Relaxed structures: Pm-3m HoHg(110) on R-3c IrF3(01-12)

4 cells of HoHg(110) on 3 of IrF3(01-12), with [1-10] along [01-1-1]; the film is strained by +3.2% and +0.2% in the plane and −0.9% along its normal. The learned potential PET-MAD placed the film on the substrate, for up to three pairs of terminations. DFT then relaxed up to 6 Å on each side of the interface, with the rest of the substrate held and the rest of the film rigid, and the same atoms of each slab alone.

The interface (108 F, 20 Hg, 20 Ho and 36 Ir atoms), relaxed in r2SCAN+rVV10:
184
Lattice="0 5.3411 0 -14.6645 0 0 0 0 48" pbc="T T F"
F -10.703 2.572 7.36
F -5.815 2.572 7.36
F -0.927 2.572 7.36
F -13.959 0.537 8.35
F -9.07 0.537 8.35
F -4.182 0.537 8.35
F -13.139 3.2 8.373
F -8.251 3.2 8.373
F -3.363 3.2 8.373
Ir -9.87 2.254 9.05
Ir -4.982 2.254 9.05
Ir -0.093 2.254 9.05
Ir -12.329 4.909 9.047
Ir -7.441 4.909 9.047
Ir -2.553 4.909 9.047
F -11.514 1.306 9.679
F -6.625 1.306 9.679
F -1.737 1.306 9.679
F -10.649 3.982 9.682
F -5.761 3.982 9.682
F -0.873 3.982 9.682
F -13.839 1.972 10.863
F -8.951 1.972 10.863
F -4.062 1.972 10.863
F -13.093 4.66 10.863
F -8.204 4.66 10.863
F -3.316 4.66 10.863
F -10.567 0.012 12.022
F -5.679 0.012 12.022
F -0.79 0.012 12.022
F -11.424 2.683 12.026
F -6.536 2.683 12.026
F -1.647 2.683 12.026
Ir -9.776 1.739 12.669
Ir -4.888 1.739 12.669
Ir 0 1.739 12.669
Ir -12.215 4.412 12.665
Ir -7.327 4.412 12.665
Ir -2.439 4.412 12.665
F -13.01 0.795 13.311
F -8.122 0.795 13.311
F -3.234 0.795 13.311
F -13.875 3.466 13.311
F -8.987 3.466 13.311
F -4.099 3.466 13.311
F -10.642 1.518 14.472
F -5.753 1.518 14.472
F -0.865 1.518 14.472
F -11.355 4.189 14.472
F -6.467 4.189 14.472
F -1.579 4.189 14.472
F -13.01 2.24 15.633
F -8.122 2.24 15.633
F -3.234 2.24 15.633
F -13.875 4.911 15.633
F -8.987 4.911 15.633
F -4.099 4.911 15.633
Ir -9.776 1.301 16.269
Ir -4.888 1.301 16.269
Ir 0 1.301 16.269
Ir -12.22 3.972 16.269
Ir -7.332 3.972 16.269
Ir -2.444 3.972 16.269
F -11.431 0.362 16.905
F -6.543 0.362 16.905
F -1.655 0.362 16.905
F -10.566 3.032 16.905
F -5.678 3.032 16.905
F -0.789 3.032 16.905
F -13.799 1.084 18.067
F -8.911 1.084 18.067
F -4.023 1.084 18.067
F -13.085 3.755 18.067
F -8.197 3.755 18.067
F -3.309 3.755 18.067
F -11.431 1.807 19.227
F -6.543 1.807 19.227
F -1.655 1.807 19.227
F -10.566 4.477 19.227
F -5.678 4.477 19.227
F -0.789 4.477 19.227
Ir -9.776 0.867 19.863
Ir -4.888 0.867 19.863
Ir 0 0.867 19.863
Ir -12.22 3.538 19.863
Ir -7.332 3.538 19.863
Ir -2.444 3.538 19.863
F -13.875 2.599 20.5
F -8.987 2.599 20.5
F -4.099 2.599 20.5
F -13.01 5.269 20.5
F -8.122 5.269 20.5
F -3.234 5.269 20.5
F -10.642 0.651 21.66
F -5.753 0.651 21.66
F -0.865 0.651 21.66
F -11.355 3.321 21.66
F -6.467 3.321 21.66
F -1.579 3.321 21.66
F -13.01 1.373 22.822
F -8.122 1.373 22.822
F -3.234 1.373 22.822
F -13.875 4.044 22.822
F -8.987 4.044 22.822
F -4.099 4.044 22.822
Ir -14.659 0.43 23.464
Ir -9.768 0.432 23.465
Ir -4.875 0.433 23.47
Ir -12.215 3.101 23.474
Ir -7.315 3.106 23.467
Ir -2.443 3.1 23.462
F -5.689 2.15 24.145
F -0.805 2.145 24.13
F -10.573 2.151 24.131
F -11.403 4.814 24.129
F -6.505 4.811 24.135
F -1.629 4.812 24.125
F -4.073 0.225 25.245
F -13.88 0.231 25.257
F -8.984 0.247 25.259
F -13.045 2.934 25.332
F -3.315 2.886 25.272
F -8.11 3 25.313
F -11.57 0.633 26.488
F -1.763 0.653 26.502
F -10.624 3.298 26.522
F -0.828 3.35 26.519
F -6.668 0.593 26.567
F -5.751 3.29 26.746
Ir -2.518 2.43 27.044
Ir -12.274 2.388 27.096
Ir -7.483 2.358 27.088
Ir -9.973 5.012 27.27
Ir -0.171 5.059 27.32
Ir -5.057 5.07 27.389
F -9.286 1.543 27.636
F -8.237 4.093 27.801
F -3.203 4.216 27.81
F -13.948 1.476 27.889
F -4.17 1.506 27.883
F -13.058 4.183 27.866
F -11.567 1.658 28.932
F -1.824 2.018 28.904
F -7.315 1.48 28.984
Ho -1.954 5.266 29.419
Ho -13.134 0.287 29.741
Ho -9.427 1.062 29.815
Ho -5.585 0.56 29.913
Hg -10.759 3.857 30.294
Hg -14.62 3.001 30.473
Hg -4.077 3.231 30.496
Hg -7.587 3.729 30.602
Hg -0.216 0.588 32.522
Hg -3.767 0.644 32.588
Hg -11.199 0.726 32.585
Hg -7.542 0.825 32.633
Ho -12.897 3.322 32.698
Ho -9.388 3.316 32.847
Ho -5.696 3.324 32.845
Ho -2.005 3.279 32.752
Ho -13.012 0.627 35.263
Ho -9.346 0.627 35.263
Ho -5.679 0.627 35.263
Ho -2.013 0.627 35.263
Hg -11.179 3.297 35.263
Hg -7.512 3.297 35.263
Hg -3.846 3.297 35.263
Hg -0.18 3.297 35.263
Hg -11.184 0.622 37.876
Hg -7.518 0.622 37.876
Hg -3.852 0.622 37.876
Hg -0.186 0.622 37.876
Ho -13.006 3.292 37.876
Ho -9.34 3.292 37.876
Ho -5.674 3.292 37.876
Ho -2.008 3.292 37.876
Ho -13.013 0.619 40.443
Ho -9.347 0.619 40.443
Ho -5.681 0.619 40.443
Ho -2.015 0.619 40.443
Hg -11.182 3.29 40.494
Hg -7.516 3.29 40.494
Hg -3.85 3.29 40.494
Hg -0.184 3.29 40.494

The strained slab of Pm-3m HoHg(110) alone (20 Hg and 20 Ho atoms), relaxed in r2SCAN+rVV10:
40
Lattice="0 5.3411 0 -14.6645 0 0 0 0 24" pbc="T T F"
Ho -13.001 0.654 6.936
Ho -9.335 0.654 6.936
Ho -5.668 0.655 6.936
Ho -2.002 0.655 6.936
Hg -11.168 3.326 6.96
Hg -7.502 3.327 6.96
Hg -3.835 3.326 6.961
Hg -0.17 3.326 6.96
Hg -11.168 0.655 9.444
Hg -7.501 0.655 9.443
Hg -3.835 0.654 9.444
Hg -0.17 0.654 9.444
Ho -13.001 3.325 9.465
Ho -9.335 3.326 9.467
Ho -5.669 3.326 9.465
Ho -2.003 3.325 9.466
Ho -13.001 0.657 12.005
Ho -9.335 0.657 12.005
Ho -5.669 0.657 12.005
Ho -2.002 0.657 12.005
Hg -11.168 3.328 12.005
Hg -7.502 3.328 12.005
Hg -3.836 3.328 12.005
Hg -0.169 3.328 12.005
Hg -11.174 0.653 14.618
Hg -7.507 0.653 14.618
Hg -3.841 0.653 14.618
Hg -0.175 0.653 14.618
Ho -12.995 3.323 14.618
Ho -9.329 3.323 14.618
Ho -5.663 3.323 14.618
Ho -1.997 3.323 14.618
Ho -13.003 0.649 17.185
Ho -9.336 0.649 17.185
Ho -5.67 0.649 17.185
Ho -2.004 0.649 17.185
Hg -11.172 3.321 17.236
Hg -7.505 3.321 17.236
Hg -3.839 3.321 17.236
Hg -0.173 3.321 17.236
